Relaxed point defects in Cu7Al (Fm-3m)

Each is one defect in a periodic cell, named by the atoms that it adds and removes. Nearby atoms may have rearranged, and its site needn't be the most stable one. Unless it was free, the lattice is the bulk crystal's, which may come from another functional.

One interstitial H atom (Al8Cu56H), relaxed in r2SCAN with the lattice free:
65
Lattice="7.2295 0 -7.2295 -7.2295 -7.2295 0 0 7.2295 -7.2295" pbc="T T T"
Cu 1.813 1.81 -14.427
Al 0.006 0.003 -10.852
Cu 1.813 1.81 -10.851
Al 3.62 3.617 -10.852
Cu 5.428 5.425 -10.856
Cu 3.628 7.225 -10.861
Cu 1.813 -3.572 -9.046
Cu 0.002 -1.803 -9.046
Cu -1.8 -0.001 -9.046
Cu 1.813 0.004 -9.046
Cu -3.569 1.81 -9.046
Cu 0.007 1.81 -9.046
Cu 3.619 1.81 -9.046
Cu 7.195 1.81 -9.046
Cu 1.813 3.616 -9.046
Cu 5.426 3.621 -9.046
Cu 3.624 5.423 -9.046
Cu 1.813 7.192 -9.046
Al -0.007 -3.6 -7.226
Cu -1.802 -1.805 -7.236
Cu 1.814 -1.803 -7.235
Al -3.597 -0.01 -7.226
Cu 0.006 0.003 -7.239
Al 3.62 0.003 -7.239
Cu -1.8 1.811 -7.235
Cu 1.813 1.81 -7.24
Cu 5.426 1.809 -7.235
Cu -3.602 3.625 -7.231
Al 0.006 3.617 -7.239
Cu 3.62 3.617 -7.239
Cu 1.812 5.423 -7.235
Cu -0.002 7.225 -7.231
Cu 0.002 -5.42 -5.429
Cu -1.802 -3.609 -5.431
Cu 1.814 -3.609 -5.429
Cu -3.606 -1.805 -5.431
Cu 0.003 -1.805 -5.431
Cu 3.623 -1.805 -5.431
Cu -5.417 -0.001 -5.429
Cu -1.802 0 -5.431
Cu 1.814 -0.001 -5.433
Cu 5.428 0 -5.431
Cu -3.606 1.811 -5.429
Cu 0.002 1.811 -5.433
Cu 3.624 1.809 -5.433
Cu -1.802 3.62 -5.431
Cu 1.812 3.621 -5.433
Cu 0.003 5.425 -5.431
Cu 1.813 1.81 -3.664
Cu -1.8 -5.42 -3.627
Al -3.597 -3.6 -3.636
Cu 0.006 -3.613 -3.623
Cu -5.417 -1.803 -3.627
Cu -1.802 -1.805 -3.626
Cu 1.814 -1.807 -3.627
Cu -3.61 0.003 -3.623
Al -0.007 -0.01 -3.636
Cu -1.804 1.811 -3.627
Cu -0.002 3.625 -3.631
H -5.416 -5.419 -1.816
Cu -1.8 -3.609 -1.815
Cu -3.606 -1.803 -1.815
Cu 0.002 -1.807 -1.815
Cu -1.804 -0.001 -1.815
Cu -1.802 -1.805 -0.006

One Cu vacancy (Al8Cu55), relaxed in r2SCAN:
63
Lattice="7.222 0 -7.222 -7.222 -7.222 0 0 7.222 -7.222" pbc="T T T"
Cu 3.606 1.804 -12.64
Cu 1.804 3.606 -12.64
Cu 5.418 3.616 -12.64
Cu 3.616 5.418 -12.64
Al 0 0 -10.842
Cu 1.804 1.804 -10.838
Cu 5.418 1.804 -10.828
Al 3.611 3.611 -10.833
Cu 1.804 5.418 -10.828
Cu 5.418 5.418 -10.838
Cu 0 -1.805 -9.027
Cu -1.805 0 -9.027
Cu 1.805 0 -9.027
Cu 0 1.805 -9.027
Cu 3.616 1.804 -9.026
Cu 1.804 3.616 -9.026
Cu 5.418 3.606 -9.026
Cu 3.606 5.418 -9.026
Al 0 -3.62 -7.222
Cu -1.805 -1.805 -7.222
Cu 1.805 -1.805 -7.222
Al -3.62 0 -7.222
Cu 0 0 -7.222
Al 3.62 0 -7.222
Cu -1.805 1.805 -7.222
Cu 1.805 1.805 -7.222
Cu 5.435 1.787 -7.222
Al 0 3.62 -7.222
Cu 3.611 3.611 -7.222
Cu 1.787 5.435 -7.222
Cu -3.606 -5.418 -5.418
Cu 0 -5.435 -5.435
Cu -5.418 -3.606 -5.418
Cu -1.804 -3.616 -5.418
Cu -3.616 -1.804 -5.418
Cu 0 -1.805 -5.417
Cu -5.435 0 -5.435
Cu -1.805 0 -5.417
Cu 1.805 0 -5.417
Cu 5.435 0 -5.435
Cu 0 1.805 -5.417
Cu 0 5.435 -5.435
Cu -5.418 -5.418 -3.606
Cu -1.804 -5.418 -3.616
Al -3.611 -3.611 -3.611
Cu 0 -3.611 -3.611
Cu -5.418 -1.804 -3.616
Cu -1.804 -1.804 -3.606
Cu -3.611 0 -3.611
Al 0 0 -3.601
Cu 3.611 0 -3.611
Cu 0 3.611 -3.611
Cu -3.616 -5.418 -1.804
Cu -5.418 -3.616 -1.804
Cu -1.804 -3.606 -1.804
Cu -3.606 -1.804 -1.804
Cu 0 -1.787 -1.787
Cu -1.787 0 -1.787
Cu 1.787 0 -1.787
Cu 0 1.787 -1.787
Cu -5.435 -5.435 0
Cu -3.611 -3.611 0
Cu -1.787 -1.787 0

One Al vacancy (Al7Cu56), relaxed in r2SCAN:
63
Lattice="7.222 0 -7.222 -7.222 -7.222 0 0 7.222 -7.222" pbc="T T T"
Cu 1.81 1.81 -14.436
Cu 3.611 3.611 -14.42
Cu 5.412 5.412 -14.436
Cu 1.81 0.008 -12.634
Cu 0.008 1.81 -12.634
Cu 3.611 1.839 -12.605
Cu 1.839 3.611 -12.605
Cu 5.383 3.611 -12.605
Cu 3.611 5.383 -12.605
Cu 7.214 5.412 -12.634
Cu 5.412 7.214 -12.634
Cu 1.804 -1.804 -10.833
Al 0 0 -10.833
Cu 3.611 0.024 -10.833
Cu -1.804 1.804 -10.833
Cu 1.839 1.839 -10.833
Cu 5.383 1.839 -10.833
Cu 0.024 3.611 -10.833
Cu 7.198 3.611 -10.833
Cu 1.839 5.383 -10.833
Cu 5.383 5.383 -10.833
Cu 3.611 7.198 -10.833
Cu 3.611 1.839 -9.061
Cu 1.839 3.611 -9.061
Cu 5.383 3.611 -9.061
Cu 3.611 5.383 -9.061
Cu 1.804 -3.611 -9.026
Cu -0.008 -1.81 -9.032
Cu 3.611 -1.804 -9.026
Cu -1.81 -0.008 -9.032
Cu 1.81 0.008 -9.032
Cu 5.412 0.008 -9.032
Cu -3.611 1.804 -9.026
Cu 0.008 1.81 -9.032
Cu 7.214 1.81 -9.032
Cu -1.804 3.611 -9.026
Cu 0.008 5.412 -9.032
Cu 1.81 7.214 -9.032
Al 0 -3.611 -7.222
Cu -1.81 -1.81 -7.23
Cu 1.81 -1.81 -7.214
Al -3.611 0 -7.222
Cu 0 0 -7.222
Al 3.611 0 -7.222
Cu -1.81 1.81 -7.214
Cu 1.81 1.81 -7.23
Cu 5.412 1.81 -7.23
Al 0 3.611 -7.222
Cu 3.611 3.611 -7.246
Cu 1.81 5.412 -7.23
Cu -1.804 -3.611 -5.418
Cu -3.611 -1.804 -5.418
Cu 0.008 -1.81 -5.412
Cu -1.81 0.008 -5.412
Cu 1.81 -0.008 -5.412
Cu -0.008 1.81 -5.412
Cu 3.611 1.804 -5.418
Cu 1.804 3.611 -5.418
Al -3.611 -3.611 -3.611
Cu -1.804 -1.804 -3.611
Al 0 0 -3.611
Cu 1.804 1.804 -3.611
Cu 0 0 0
